Relaxed structures from a DFT study of Ti at the (10-12)[1-210] symmetric tilt grain boundary in hcp Ru

They can include metastable forms and reference structures, such as a clean host or a free molecule. Learned potentials proposed many of the starting structures, and made any amorphous part.

A periodic cell (127 Ru and 1 Ti atoms), relaxed in r2SCAN with the first 24 atoms held:
128
Lattice="5.4082 6.3328 0 -5.4082 6.3328 0 0 0 25.3881" pbc="T T T"
Ru 0 1.257 0
Ru -2.704 3.847 0
Ru 0 3.847 0
Ru 2.704 3.847 0
Ru -2.704 7.59 0
Ru 0 7.59 0
Ru 2.704 7.59 0
Ru 0 10.18 0
Ru -4.056 5.699 1.309
Ru -1.352 5.699 1.309
Ru 1.352 5.699 1.309
Ru 4.056 5.699 1.309
Ru -1.352 2.967 1.952
Ru 1.352 2.968 1.952
Ru -1.352 9.3 1.952
Ru 1.352 9.3 1.952
Ru -1.352 2.967 23.436
Ru 1.352 2.968 23.436
Ru -1.352 9.3 23.436
Ru 1.352 9.3 23.436
Ru -4.056 5.699 24.079
Ru -1.352 5.699 24.079
Ru 1.352 5.699 24.079
Ru 4.056 5.699 24.079
Ru 0 0.972 2.918
Ru -2.704 7.303 2.92
Ru 0 7.305 2.918
Ru 2.705 7.304 2.917
Ru -2.704 4.725 3.443
Ru 0 4.724 3.443
Ru 2.705 4.724 3.442
Ru 0.001 11.057 3.443
Ru -1.352 2.734 4.528
Ru 1.352 2.732 4.531
Ru -1.352 9.065 4.531
Ru 1.352 9.067 4.528
Ru -4.055 6.477 5.021
Ru -1.352 6.477 5.021
Ru 1.353 6.476 5.02
Ru 4.057 6.475 5.02
Ru -2.703 4.457 6.077
Ru -0.001 4.463 6.072
Ru 2.705 4.463 6.071
Ru 0.002 10.795 6.072
Ru 0.001 1.861 6.62
Ru -2.703 8.195 6.619
Ru 0.001 8.193 6.62
Ru 2.705 8.195 6.619
Ru -4.054 6.182 7.668
Ru -1.352 6.182 7.668
Ru 1.349 6.187 7.658
Ru 4.062 6.187 7.658
Ru -1.35 3.591 8.162
Ru 1.357 3.593 8.157
Ru -1.352 9.926 8.156
Ru 1.355 9.924 8.161
Ru 0.004 1.597 9.239
Ru -2.702 7.929 9.249
Ru 0 7.93 9.239
Ru 2.706 7.921 9.253
Ru -2.702 5.347 9.779
Ru 0.007 5.353 9.776
Ru 2.706 5.354 9.757
Ru -0.004 11.686 9.777
Ru -1.348 3.364 10.746
Ru 1.348 3.355 10.737
Ru -1.345 9.687 10.736
Ru 1.351 9.697 10.746
Ru 1.345 7.002 11.341
Ru 4.068 7.002 11.341
Ru -4.06 6.948 11.382
Ru -1.343 6.948 11.383
Ru 0.015 2.477 12.695
Ti 2.71 5.042 12.693
Ru -2.699 5.058 12.694
Ru 0.027 5.052 12.691
Ru -2.701 8.808 12.695
Ru -0.008 8.809 12.695
Ru 2.707 8.802 12.694
Ru -0.019 11.385 12.69
Ru -4.062 6.945 14.005
Ru -1.343 6.946 14.005
Ru 1.344 7 14.045
Ru 4.069 7 14.045
Ru -1.348 3.367 14.641
Ru 1.353 9.7 14.641
Ru 1.349 3.357 14.652
Ru -1.343 9.689 14.652
Ru -2.702 5.349 15.612
Ru 0.008 5.355 15.615
Ru 2.706 5.354 15.633
Ru -0.004 11.688 15.615
Ru 0.004 1.598 16.147
Ru -2.702 7.932 16.136
Ru 0.001 7.931 16.147
Ru 2.706 7.923 16.132
Ru -1.352 3.592 17.227
Ru 1.355 3.593 17.231
Ru -1.353 9.926 17.232
Ru 1.354 9.924 17.227
Ru -4.053 6.184 17.72
Ru -1.352 6.184 17.72
Ru 1.349 6.189 17.73
Ru 4.062 6.189 17.731
Ru 0.001 1.861 18.769
Ru -2.703 8.195 18.77
Ru 0.001 8.194 18.768
Ru 2.705 8.196 18.769
Ru -2.703 4.458 19.309
Ru -0.001 4.463 19.315
Ru 2.705 4.464 19.316
Ru 0.003 10.796 19.315
Ru -4.054 6.475 20.366
Ru -1.352 6.476 20.366
Ru 1.353 6.474 20.367
Ru 4.057 6.474 20.368
Ru -1.351 2.734 20.859
Ru 1.353 2.733 20.856
Ru -1.351 9.066 20.857
Ru 1.353 9.067 20.86
Ru -2.703 4.725 21.946
Ru 0 4.724 21.945
Ru 2.705 4.724 21.947
Ru 0.001 11.057 21.945
Ru 0.001 0.972 22.468
Ru -2.704 7.303 22.466
Ru 0 7.305 22.468
Ru 2.704 7.305 22.469

A periodic cell (127 Ru and 1 Ti atoms), relaxed in r2SCAN with the first 24 atoms held:
128
Lattice="5.4082 6.3328 0 -5.4082 6.3328 0 0 0 25.3881" pbc="T T T"
Ru 0 1.257 0
Ru -2.704 3.847 0
Ru 0 3.847 0
Ru 2.704 3.847 0
Ru -2.704 7.59 0
Ru 0 7.59 0
Ru 2.704 7.59 0
Ru 0 10.18 0
Ru -4.056 5.699 1.309
Ru -1.352 5.699 1.309
Ru 1.352 5.699 1.309
Ru 4.056 5.699 1.309
Ru -1.352 2.967 1.952
Ru 1.352 2.968 1.952
Ru -1.352 9.3 1.952
Ru 1.352 9.3 1.952
Ru -1.352 2.967 23.436
Ru 1.352 2.968 23.436
Ru -1.352 9.3 23.436
Ru 1.352 9.3 23.436
Ru -4.056 5.699 24.079
Ru -1.352 5.699 24.079
Ru 1.352 5.699 24.079
Ru 4.056 5.699 24.079
Ru -0.001 0.974 2.916
Ru -2.704 7.304 2.918
Ru 0.002 7.306 2.915
Ru 2.704 7.3 2.929
Ru -2.704 4.725 3.445
Ru 0.001 4.722 3.449
Ru 2.705 4.727 3.447
Ru 0 11.055 3.449
Ru -1.352 2.732 4.53
Ru 1.347 2.745 4.528
Ru -1.346 9.078 4.528
Ru 1.352 9.065 4.53
Ru -4.055 6.485 5.019
Ru -1.352 6.486 5.019
Ru 1.354 6.476 5.024
Ru 4.056 6.476 5.024
Ru -2.703 4.471 6.076
Ru -0.007 4.47 6.064
Ru 2.705 4.452 6.085
Ru 0.009 10.803 6.065
Ru 0.008 1.871 6.627
Ru -2.703 8.209 6.613
Ru -0.006 8.204 6.627
Ru 2.705 8.2 6.624
Ru -4.067 6.185 7.665
Ru -1.339 6.185 7.665
Ru 1.354 6.2 7.666
Ru 4.057 6.2 7.666
Ru 1.347 3.611 8.15
Ru -1.351 3.596 8.165
Ru -1.344 9.944 8.151
Ru 1.355 9.929 8.165
Ru -0.014 1.6 9.249
Ru 0.019 7.933 9.249
Ti -2.701 7.936 9.29
Ru 2.706 7.936 9.261
Ru -2.703 5.345 9.799
Ru -0.01 5.367 9.765
Ru 2.706 5.354 9.77
Ru 0.014 11.701 9.763
Ru -1.344 3.358 10.751
Ru 1.353 3.383 10.751
Ru -1.35 9.717 10.753
Ru 1.346 9.69 10.751
Ru -4.078 6.932 11.417
Ru -1.324 6.932 11.417
Ru 1.35 6.944 11.393
Ru 4.064 6.943 11.393
Ru 0.002 2.468 12.693
Ru 2.709 5.043 12.713
Ru -2.7 5.065 12.666
Ru 0.005 5.052 12.729
Ru -2.701 8.791 12.682
Ru 0.005 8.801 12.694
Ru 2.707 8.8 12.695
Ru 0.005 11.384 12.73
Ru -4.051 6.952 14.024
Ru -1.352 6.951 14.024
Ru 1.356 6.954 14.016
Ru 4.058 6.954 14.015
Ru -1.349 3.342 14.649
Ru 1.358 3.34 14.645
Ru -1.354 9.673 14.645
Ru 1.354 9.675 14.65
Ru -2.702 5.338 15.626
Ru 0.003 5.337 15.619
Ru 2.706 5.339 15.616
Ru 0.001 11.67 15.618
Ru -0.001 1.591 16.142
Ru -2.702 7.92 16.143
Ru 0.004 7.923 16.142
Ru 2.706 7.922 16.144
Ru -1.351 3.583 17.23
Ru 1.353 3.583 17.227
Ru -1.351 9.915 17.227
Ru 1.353 9.916 17.231
Ru -4.055 6.175 17.724
Ru -1.35 6.175 17.724
Ru 1.354 6.176 17.723
Ru 4.057 6.175 17.723
Ru 0.002 1.854 18.773
Ru -2.703 8.187 18.775
Ru 0.001 8.187 18.774
Ru 2.706 8.188 18.776
Ru -2.703 4.456 19.315
Ru 0.001 4.455 19.314
Ru 2.705 4.455 19.313
Ru 0.001 10.788 19.314
Ru -4.055 6.468 20.365
Ru -1.351 6.468 20.366
Ru 1.353 6.468 20.365
Ru 4.057 6.468 20.365
Ru -1.351 2.728 20.859
Ru 1.353 2.728 20.859
Ru -1.351 9.061 20.859
Ru 1.353 9.061 20.859
Ru -2.703 4.72 21.946
Ru 0.001 4.721 21.947
Ru 2.705 4.72 21.947
Ru 0.001 11.053 21.947
Ru 0.001 0.97 22.467
Ru -2.704 7.303 22.469
Ru 0.001 7.303 22.467
Ru 2.704 7.303 22.468

A periodic cell (127 Ru and 1 Ti atoms), relaxed in r2SCAN with the first 24 atoms held:
128
Lattice="5.4082 6.3328 0 -5.4082 6.3328 0 0 0 25.3881" pbc="T T T"
Ru 0 1.257 0
Ru -2.704 3.847 0
Ru 0 3.847 0
Ru 2.704 3.847 0
Ru -2.704 7.59 0
Ru 0 7.59 0
Ru 2.704 7.59 0
Ru 0 10.18 0
Ru -4.056 5.699 1.309
Ru -1.352 5.699 1.309
Ru 1.352 5.699 1.309
Ru 4.056 5.699 1.309
Ru -1.352 2.967 1.952
Ru 1.352 2.968 1.952
Ru -1.352 9.3 1.952
Ru 1.352 9.3 1.952
Ru -1.352 2.967 23.436
Ru 1.352 2.968 23.436
Ru -1.352 9.3 23.436
Ru 1.352 9.3 23.436
Ru -4.056 5.699 24.079
Ru -1.352 5.699 24.079
Ru 1.352 5.699 24.079
Ru 4.056 5.699 24.079
Ru 0.001 0.972 2.92
Ru -2.703 7.306 2.922
Ru -0.001 7.306 2.922
Ru 2.704 7.304 2.92
Ru -2.702 4.723 3.443
Ru -0.001 4.724 3.443
Ru 2.704 4.724 3.443
Ru 0.001 11.057 3.443
Ru -1.352 2.726 4.536
Ru 1.35 2.732 4.53
Ru -1.352 9.062 4.529
Ru 1.354 9.064 4.53
Ru -4.057 6.473 5.025
Ru -1.351 6.472 5.026
Ru 1.355 6.473 5.025
Ru 4.057 6.474 5.026
Ru -2.704 4.461 6.075
Ru 0.002 4.46 6.074
Ru 2.697 4.472 6.07
Ru 0.009 10.804 6.07
Ru 0.001 1.861 6.622
Ru -2.7 8.201 6.617
Ru -0.001 8.201 6.617
Ru 2.706 8.194 6.622
Ru -4.049 6.184 7.66
Ru -1.35 6.184 7.669
Ru 1.347 6.184 7.66
Ru 4.058 6.166 7.679
Ru -1.35 3.591 8.164
Ru 1.363 3.587 8.166
Ru -1.35 9.927 8.156
Ru 1.346 9.92 8.166
Ru -2.719 7.923 9.248
Ru 0.019 7.924 9.248
Ru 0.001 1.609 9.251
Ru 2.708 7.942 9.25
Ru -2.702 5.353 9.772
Ru 0.002 5.353 9.772
Ru 2.692 5.362 9.763
Ru 0.016 11.695 9.764
Ru 1.332 3.347 10.739
Ru 1.374 9.68 10.739
Ru -1.351 3.357 10.752
Ti -1.35 9.745 10.77
Ru -1.349 6.913 11.391
Ru 4.059 6.929 11.391
Ru -4.053 6.955 11.386
Ru 1.357 6.956 11.386
Ru 0 2.467 12.699
Ru -2.701 5.054 12.715
Ru 0.007 5.055 12.715
Ru 2.699 5.075 12.736
Ru -2.701 8.804 12.687
Ru 0.004 8.804 12.687
Ru 2.711 8.8 12.699
Ru 0.014 11.407 12.738
Ru -4.053 6.971 14.02
Ru -1.349 6.965 13.992
Ru 1.354 6.971 14.02
Ru 4.059 6.956 14.011
Ru -1.35 3.359 14.647
Ru 1.351 3.357 14.646
Ru -1.35 9.683 14.633
Ru 1.359 9.689 14.646
Ru -2.701 5.35 15.62
Ru 0.001 5.35 15.62
Ru 2.707 5.353 15.616
Ru 0.001 11.685 15.616
Ru 0.002 1.599 16.145
Ru -2.702 7.932 16.138
Ru 0.002 7.932 16.138
Ru 2.706 7.932 16.145
Ru -1.351 3.591 17.225
Ru 1.354 3.594 17.227
Ru -1.351 9.921 17.221
Ru 1.353 9.927 17.228
Ru -4.055 6.185 17.721
Ru -1.35 6.185 17.721
Ru 1.354 6.184 17.721
Ru 4.058 6.184 17.722
Ru 0.001 1.862 18.773
Ru -2.702 8.196 18.771
Ru 0.001 8.196 18.772
Ru 2.706 8.195 18.773
Ru -2.703 4.463 19.314
Ru 0.001 4.463 19.314
Ru 2.705 4.462 19.312
Ru 0.001 10.795 19.312
Ru -4.055 6.474 20.364
Ru -1.351 6.473 20.363
Ru 1.353 6.474 20.364
Ru 4.057 6.472 20.364
Ru -1.351 2.732 20.857
Ru 1.353 2.732 20.857
Ru -1.351 9.066 20.858
Ru 1.353 9.065 20.858
Ru -2.703 4.723 21.946
Ru 0.001 4.723 21.946
Ru 2.705 4.724 21.946
Ru 0.001 11.056 21.945
Ru 0.001 0.972 22.468
Ru -2.704 7.305 22.468
Ru 0 7.304 22.468
Ru 2.704 7.304 22.468

A periodic cell (127 Ru and 1 Ti atoms), relaxed in r2SCAN with the first 24 atoms held:
128
Lattice="5.4082 6.3328 0 -5.4082 6.3328 0 0 0 25.3881" pbc="T T T"
Ru 0 1.257 0
Ru -2.704 3.847 0
Ru 0 3.847 0
Ru 2.704 3.847 0
Ru -2.704 7.59 0
Ru 0 7.59 0
Ru 2.704 7.59 0
Ru 0 10.18 0
Ru -4.056 5.699 1.309
Ru -1.352 5.699 1.309
Ru 1.352 5.699 1.309
Ru 4.056 5.699 1.309
Ru -1.352 2.967 1.952
Ru 1.352 2.968 1.952
Ru -1.352 9.3 1.952
Ru 1.352 9.3 1.952
Ru -1.352 2.967 23.436
Ru 1.352 2.968 23.436
Ru -1.352 9.3 23.436
Ru 1.352 9.3 23.436
Ru -4.056 5.699 24.079
Ru -1.352 5.699 24.079
Ru 1.352 5.699 24.079
Ru 4.056 5.699 24.079
Ru 0.002 0.973 2.916
Ru -2.704 7.305 2.916
Ru -0.001 7.306 2.916
Ru 2.705 7.302 2.925
Ru -0.001 4.725 3.443
Ru 2.705 4.722 3.446
Ru 0.002 11.057 3.443
Ru -2.703 4.717 3.453
Ru -1.353 2.73 4.53
Ru 1.353 2.734 4.529
Ru -1.353 9.066 4.529
Ru 1.353 9.063 4.531
Ru -4.056 6.476 5.021
Ru -1.35 6.477 5.021
Ru 1.353 6.477 5.017
Ru 4.056 6.478 5.017
Ru -2.703 4.464 6.073
Ru -0.001 4.461 6.076
Ru 2.705 4.468 6.084
Ru 0.003 10.794 6.076
Ru 0.005 1.874 6.617
Ru -2.703 8.201 6.622
Ru -0.002 8.206 6.617
Ru 2.705 8.179 6.634
Ru -4.053 6.185 7.667
Ru -1.352 6.184 7.667
Ru 1.346 6.187 7.655
Ru 4.066 6.187 7.655
Ru -1.342 3.596 8.157
Ru 1.351 3.579 8.157
Ru -1.347 9.912 8.157
Ru 1.346 9.928 8.157
Ru 2.707 7.943 9.242
Ru -0.004 1.587 9.258
Ru -2.702 7.947 9.257
Ru 0.008 7.921 9.258
Ru -2.702 5.351 9.782
Ru -0.026 5.356 9.777
Ti 2.706 5.357 9.793
Ru 0.03 11.689 9.777
Ru -1.347 3.345 10.745
Ru 1.351 9.678 10.744
Ru 1.352 3.361 10.755
Ru -1.349 9.694 10.755
Ru -4.056 6.949 11.398
Ru -1.347 6.951 11.398
Ru 1.329 6.964 11.395
Ru 4.084 6.965 11.394
Ru -0.004 2.478 12.703
Ru 2.708 5.042 12.735
Ru -2.7 5.069 12.696
Ru 0.005 5.065 12.706
Ru -2.701 8.805 12.689
Ru 0.012 8.811 12.703
Ru 2.707 8.805 12.693
Ru 0.003 11.398 12.706
Ru -4.055 6.957 14.013
Ru -1.349 6.957 14.013
Ru 1.355 6.955 14.016
Ru 4.058 6.956 14.016
Ru 1.359 3.353 14.648
Ru -1.355 9.685 14.647
Ru -1.353 3.353 14.65
Ru 1.357 9.685 14.651
Ru -2.702 5.349 15.619
Ru 0.002 5.349 15.62
Ru 2.706 5.351 15.623
Ru 0.002 11.681 15.62
Ru 0 1.598 16.144
Ru -2.703 7.93 16.14
Ru 0.004 7.931 16.143
Ru 2.706 7.931 16.143
Ru -1.35 3.589 17.229
Ru 1.353 3.589 17.229
Ru -1.351 9.922 17.229
Ru 1.353 9.921 17.229
Ru -4.055 6.181 17.722
Ru -1.35 6.181 17.722
Ru 1.352 6.181 17.724
Ru 4.059 6.181 17.724
Ru 0.002 1.861 18.775
Ru -2.703 8.193 18.773
Ru 0.001 8.194 18.775
Ru 2.705 8.193 18.775
Ru -2.703 4.46 19.315
Ru 0.001 4.461 19.315
Ru 2.705 4.461 19.314
Ru 0.001 10.794 19.315
Ru -4.055 6.472 20.365
Ru -1.352 6.472 20.365
Ru 1.353 6.472 20.365
Ru 4.057 6.472 20.366
Ru -1.351 2.731 20.859
Ru 1.353 2.731 20.859
Ru -1.351 9.064 20.859
Ru 1.353 9.064 20.859
Ru -2.703 4.723 21.947
Ru 0.001 4.723 21.947
Ru 2.705 4.723 21.947
Ru 0 11.056 21.947
Ru 0 0.972 22.468
Ru -2.704 7.304 22.468
Ru 0 7.304 22.468
Ru 2.704 7.304 22.469

A periodic cell (127 Ru and 1 Ti atoms), relaxed in r2SCAN with the first 24 atoms held:
128
Lattice="5.4082 6.3328 0 -5.4082 6.3328 0 0 0 25.3881" pbc="T T T"
Ru 0 1.257 0
Ru -2.704 3.847 0
Ru 0 3.847 0
Ru 2.704 3.847 0
Ru -2.704 7.59 0
Ru 0 7.59 0
Ru 2.704 7.59 0
Ru 0 10.18 0
Ru -4.056 5.699 1.309
Ru -1.352 5.699 1.309
Ru 1.352 5.699 1.309
Ru 4.056 5.699 1.309
Ru -1.352 2.967 1.952
Ru 1.352 2.968 1.952
Ru -1.352 9.3 1.952
Ru 1.352 9.3 1.952
Ru -1.352 2.967 23.436
Ru 1.352 2.968 23.436
Ru -1.352 9.3 23.436
Ru 1.352 9.3 23.436
Ru -4.056 5.699 24.079
Ru -1.352 5.699 24.079
Ru 1.352 5.699 24.079
Ru 4.056 5.699 24.079
Ru 0.001 0.975 2.917
Ru -2.705 7.307 2.918
Ru 0.001 7.307 2.919
Ru 2.704 7.307 2.917
Ru -2.703 4.729 3.443
Ru 0 4.729 3.443
Ru 2.705 4.728 3.442
Ru 0 11.061 3.442
Ru -1.352 2.737 4.529
Ru 1.351 2.738 4.528
Ru -1.352 9.068 4.533
Ru 1.353 9.071 4.528
Ru -4.056 6.482 5.02
Ru -1.351 6.477 5.021
Ru 1.353 6.482 5.021
Ru 4.057 6.476 5.026
Ru -2.7 4.471 6.072
Ru -0.002 4.47 6.072
Ru 2.707 4.469 6.071
Ru -0.001 10.801 6.071
Ru 0.001 1.87 6.616
Ru -2.703 8.207 6.618
Ru 0.001 8.207 6.618
Ru 2.705 8.203 6.616
Ru -4.058 6.191 7.661
Ru -1.351 6.19 7.673
Ru 1.356 6.191 7.662
Ru 4.058 6.19 7.667
Ru -1.35 3.6 8.167
Ru 1.354 3.604 8.156
Ru -1.35 9.924 8.17
Ru 1.354 9.938 8.156
Ru -2.705 7.955 9.247
Ru 0.005 7.955 9.248
Ru 0.001 1.612 9.251
Ru 2.706 7.945 9.251
Ru -2.715 5.355 9.756
Ru 0.014 5.356 9.756
Ru 2.697 5.364 9.76
Ru 0.012 11.697 9.76
Ru 1.35 3.358 10.744
Ru -1.35 9.717 10.744
Ru 1.356 9.69 10.744
Ru -1.35 3.385 10.758
Ti -1.35 6.884 11.378
Ru -4.083 6.95 11.393
Ru 1.384 6.95 11.393
Ru 4.059 6.953 11.39
Ru 0.013 2.466 12.697
Ru 2.719 5.069 12.696
Ru -2.713 8.79 12.68
Ru 0.015 8.79 12.681
Ru 2.697 8.799 12.697
Ru -0.006 11.402 12.697
Ru -2.723 5.038 12.765
Ru 0.027 5.037 12.764
Ru -4.048 6.946 14.004
Ru 1.348 6.946 14.005
Ru -1.35 6.977 14.042
Ru 4.058 6.955 14.014
Ru -1.35 3.347 14.644
Ru -1.35 9.65 14.636
Ru 1.358 3.346 14.653
Ru 1.351 9.678 14.652
Ru -2.702 5.339 15.618
Ru 0.002 5.34 15.618
Ru 2.712 5.336 15.614
Ru -0.003 11.669 15.614
Ru 0.004 1.586 16.142
Ru 2.704 7.919 16.142
Ru -2.707 7.93 16.15
Ru 0.007 7.93 16.15
Ru -1.351 3.581 17.223
Ru 1.353 3.579 17.224
Ru -1.351 9.921 17.228
Ru 1.353 9.911 17.224
Ru -4.058 6.175 17.723
Ru -1.351 6.174 17.726
Ru 1.357 6.175 17.723
Ru 4.058 6.171 17.716
Ru 0 1.856 18.774
Ru -2.704 8.188 18.776
Ru 0.003 8.188 18.776
Ru 2.707 8.188 18.774
Ru -2.702 4.457 19.311
Ru 0 4.457 19.311
Ru 2.704 4.455 19.313
Ru 0.002 10.788 19.313
Ru -4.056 6.467 20.364
Ru -1.351 6.467 20.366
Ru 1.353 6.467 20.364
Ru 4.057 6.47 20.366
Ru -1.351 2.726 20.858
Ru 1.353 2.728 20.858
Ru -1.351 9.061 20.859
Ru 1.352 9.061 20.858
Ru -2.704 4.721 21.946
Ru 0.001 4.721 21.946
Ru 2.705 4.72 21.945
Ru 0.001 11.053 21.945
Ru 0 0.971 22.469
Ru -2.704 7.303 22.467
Ru 0 7.303 22.467
Ru 2.705 7.304 22.469

A periodic cell (127 Ru and 1 Ti atoms), relaxed in r2SCAN with the first 24 atoms held:
128
Lattice="5.4082 6.3328 0 -5.4082 6.3328 0 0 0 25.3881" pbc="T T T"
Ru 0 1.257 0
Ru -2.704 3.847 0
Ru 0 3.847 0
Ru 2.704 3.847 0
Ru -2.704 7.59 0
Ru 0 7.59 0
Ru 2.704 7.59 0
Ru 0 10.18 0
Ru -4.056 5.699 1.309
Ru -1.352 5.699 1.309
Ru 1.352 5.699 1.309
Ru 4.056 5.699 1.309
Ru -1.352 2.967 1.952
Ru 1.352 2.968 1.952
Ru -1.352 9.3 1.952
Ru 1.352 9.3 1.952
Ru -1.352 2.967 23.436
Ru 1.352 2.968 23.436
Ru -1.352 9.3 23.436
Ru 1.352 9.3 23.436
Ru -4.056 5.699 24.079
Ru -1.352 5.699 24.079
Ru 1.352 5.699 24.079
Ru 4.056 5.699 24.079
Ru 0 0.971 2.921
Ru -2.704 7.304 2.92
Ru 0.001 7.304 2.921
Ru 2.704 7.304 2.92
Ru -2.704 4.723 3.443
Ru 0.001 4.724 3.445
Ru 2.704 4.723 3.446
Ru 0 11.056 3.445
Ru -1.352 2.733 4.531
Ru 1.352 2.732 4.532
Ru -1.352 9.065 4.532
Ru 1.351 9.065 4.531
Ru -4.055 6.476 5.025
Ru -1.351 6.476 5.025
Ru 1.355 6.474 5.025
Ru 4.055 6.474 5.025
Ru -2.703 4.463 6.074
Ru 0 4.464 6.074
Ru 2.706 4.457 6.083
Ru 0.003 10.797 6.074
Ru 0.001 1.863 6.62
Ru -2.703 8.193 6.624
Ru 0 8.196 6.62
Ru 2.706 8.193 6.624
Ru -4.055 6.184 7.666
Ru -1.351 6.184 7.666
Ru 1.354 6.182 7.671
Ru 4.057 6.181 7.671
Ru -1.349 3.589 8.158
Ru 1.357 3.597 8.166
Ru -1.353 9.93 8.165
Ru 1.354 9.922 8.158
Ru 2.706 7.93 9.248
Ru 0.005 1.599 9.255
Ru -2.702 7.946 9.278
Ru 0 7.931 9.255
Ru 2.706 5.341 9.782
Ru -2.702 5.363 9.775
Ru 0.004 5.358 9.77
Ru -0.001 11.691 9.77
Ru -1.355 3.366 10.732
Ru 1.358 9.699 10.732
Ru 1.346 3.354 10.76
Ru -1.343 9.686 10.76
Ru -4.064 6.949 11.381
Ru -1.338 6.949 11.381
Ru 1.348 6.962 11.378
Ru 4.066 6.963 11.378
Ru -0.063 2.475 12.695
Ru 0.021 5.049 12.691
Ru -2.7 5.085 12.688
Ru 2.709 5.083 12.69
Ti -2.701 8.794 12.695
Ru 0.069 8.808 12.695
Ru 2.707 8.811 12.694
Ru -0.012 11.382 12.691
Ru -4.065 6.945 14.005
Ru -1.339 6.946 14.005
Ru 1.347 6.959 14.008
Ru 4.066 6.96 14.009
Ru 1.348 3.355 14.629
Ru -1.343 9.688 14.628
Ru -1.355 3.367 14.656
Ru 1.359 9.7 14.656
Ru 2.706 5.342 15.608
Ru -2.702 5.364 15.616
Ru 0.004 5.359 15.619
Ru -0.001 11.692 15.62
Ru 0.004 1.599 16.13
Ru -2.702 7.947 16.108
Ru 0 7.932 16.13
Ru 2.706 7.931 16.138
Ru -1.351 3.589 17.231
Ru 1.356 3.597 17.222
Ru -1.354 9.93 17.222
Ru 1.352 9.922 17.23
Ru -4.054 6.186 17.722
Ru -1.351 6.186 17.722
Ru 1.354 6.184 17.717
Ru 4.057 6.183 17.718
Ru 0.002 1.863 18.769
Ru -2.703 8.193 18.765
Ru 0.001 8.196 18.769
Ru 2.706 8.193 18.765
Ru -2.703 4.464 19.313
Ru 0 4.464 19.313
Ru 2.705 4.458 19.303
Ru 0.002 10.798 19.312
Ru -4.055 6.475 20.362
Ru -1.351 6.475 20.362
Ru 1.355 6.473 20.363
Ru 4.055 6.473 20.363
Ru -1.351 2.733 20.857
Ru 1.353 2.732 20.855
Ru -1.351 9.065 20.855
Ru 1.353 9.066 20.857
Ru -2.704 4.723 21.945
Ru 0.001 4.723 21.944
Ru 2.705 4.723 21.943
Ru 0.001 11.056 21.944
Ru 0 0.972 22.465
Ru -2.704 7.304 22.466
Ru 0.001 7.304 22.465
Ru 2.704 7.304 22.466

A slab (128 Ru and 1 Ti atoms), relaxed in r2SCAN with the first 24 atoms held:
129
Lattice="5.4082 6.3328 0 -5.4082 6.3328 0 0 0 37.48" pbc="T T F"
Ru -1.355 2.979 18.369
Ru 1.349 2.979 18.369
Ru -1.355 9.312 18.369
Ru 1.349 9.312 18.369
Ru -4.059 5.704 19.002
Ru -1.355 5.704 19.002
Ru 1.349 5.704 19.002
Ru 4.053 5.704 19.002
Ru -0.003 1.263 20.306
Ru -2.707 3.853 20.322
Ru -0.003 3.853 20.322
Ru 2.701 3.853 20.322
Ru -2.707 7.596 20.306
Ru -0.003 7.596 20.306
Ru 2.701 7.596 20.306
Ru -0.003 10.186 20.322
Ru -4.059 5.711 21.623
Ru -1.355 5.711 21.623
Ru 1.349 5.712 21.623
Ru 4.053 5.711 21.623
Ru -1.355 2.977 22.276
Ru 1.349 2.977 22.276
Ru -1.355 9.31 22.276
Ru 1.349 9.31 22.276
Ti 1.345 4.197 6.06
Ru 1.354 6.818 6.447
Ru -4.057 6.756 6.476
Ru -1.35 6.791 6.482
Ru 4.055 6.79 6.482
Ru 0.003 2.432 7.412
Ru -2.704 8.766 7.412
Ru -0.011 8.782 7.453
Ru 2.717 8.784 7.452
Ru -0.038 5.048 7.886
Ru 2.742 5.049 7.885
Ru -2.704 5.088 7.915
Ru 0 11.42 7.915
Ru -4.056 7.059 8.945
Ru 1.352 7.078 8.933
Ru -1.349 7.07 8.97
Ru 4.052 7.07 8.969
Ru -1.346 3.335 9.519
Ru 1.352 3.327 9.504
Ru -1.358 9.667 9.518
Ru 1.353 9.665 9.515
Ru -2.708 5.332 10.547
Ru 0.003 11.665 10.547
Ru 0.004 5.34 10.558
Ru 2.7 5.34 10.558
Ru 0.002 1.595 11.07
Ru -2.707 7.928 11.071
Ru 0.003 7.926 11.073
Ru 2.7 7.926 11.073
Ru -1.352 3.612 12.139
Ru 1.351 3.612 12.138
Ru -1.354 9.945 12.139
Ru 1.351 9.942 12.136
Ru -4.057 6.193 12.65
Ru -1.355 6.196 12.649
Ru 4.057 6.196 12.649
Ru 1.351 6.199 12.655
Ru -0.002 1.873 13.698
Ru -2.705 8.205 13.698
Ru -0.001 8.204 13.697
Ru 2.703 8.204 13.697
Ru -2.706 4.466 14.234
Ru -0.001 4.467 14.235
Ru 2.702 4.467 14.236
Ru -0.001 10.798 14.234
Ru -4.058 6.486 15.29
Ru -1.354 6.483 15.286
Ru 1.35 6.481 15.289
Ru 4.054 6.483 15.286
Ru -1.355 2.739 15.786
Ru 1.35 2.739 15.786
Ru -1.354 9.072 15.786
Ru 1.35 9.073 15.787
Ru -2.706 4.731 16.864
Ru -0.002 4.729 16.862
Ru 2.703 4.729 16.862
Ru -0.001 11.064 16.864
Ru -0.003 0.98 17.396
Ru -2.707 7.313 17.397
Ru -0.003 7.313 17.398
Ru 2.702 7.314 17.398
Ru -0.003 0.98 23.232
Ru -2.707 7.313 23.232
Ru -0.003 7.313 23.232
Ru 2.701 7.313 23.232
Ru -2.706 4.73 23.766
Ru -0.002 4.73 23.766
Ru 2.702 4.73 23.766
Ru -0.002 11.063 23.766
Ru -1.354 2.742 24.86
Ru 1.35 2.743 24.86
Ru -1.354 9.075 24.86
Ru 1.35 9.075 24.86
Ru -4.058 6.49 25.33
Ru -1.354 6.49 25.33
Ru 1.35 6.49 25.33
Ru 4.054 6.49 25.33
Ru -2.706 4.472 26.396
Ru -0.002 4.472 26.396
Ru 2.702 4.472 26.396
Ru -0.002 10.805 26.396
Ru -0.002 1.861 26.942
Ru -2.706 8.193 26.942
Ru -0.002 8.193 26.942
Ru 2.703 8.193 26.942
Ru -4.057 6.204 27.968
Ru -1.353 6.204 27.968
Ru 1.351 6.204 27.968
Ru 4.055 6.204 27.968
Ru -1.354 3.608 28.525
Ru 1.35 3.608 28.525
Ru -1.354 9.941 28.525
Ru 1.35 9.94 28.525
Ru -0.002 1.621 29.576
Ru -2.706 7.954 29.576
Ru -0.002 7.954 29.576
Ru 2.702 7.954 29.576
Ru -2.705 5.312 30.031
Ru -0.001 5.312 30.031
Ru 2.704 5.312 30.031
Ru -0.001 11.645 30.031
Ru -1.354 3.325 30.985
Ru 1.35 3.325 30.985
Ru -1.354 9.657 30.985
Ru 1.35 9.657 30.985
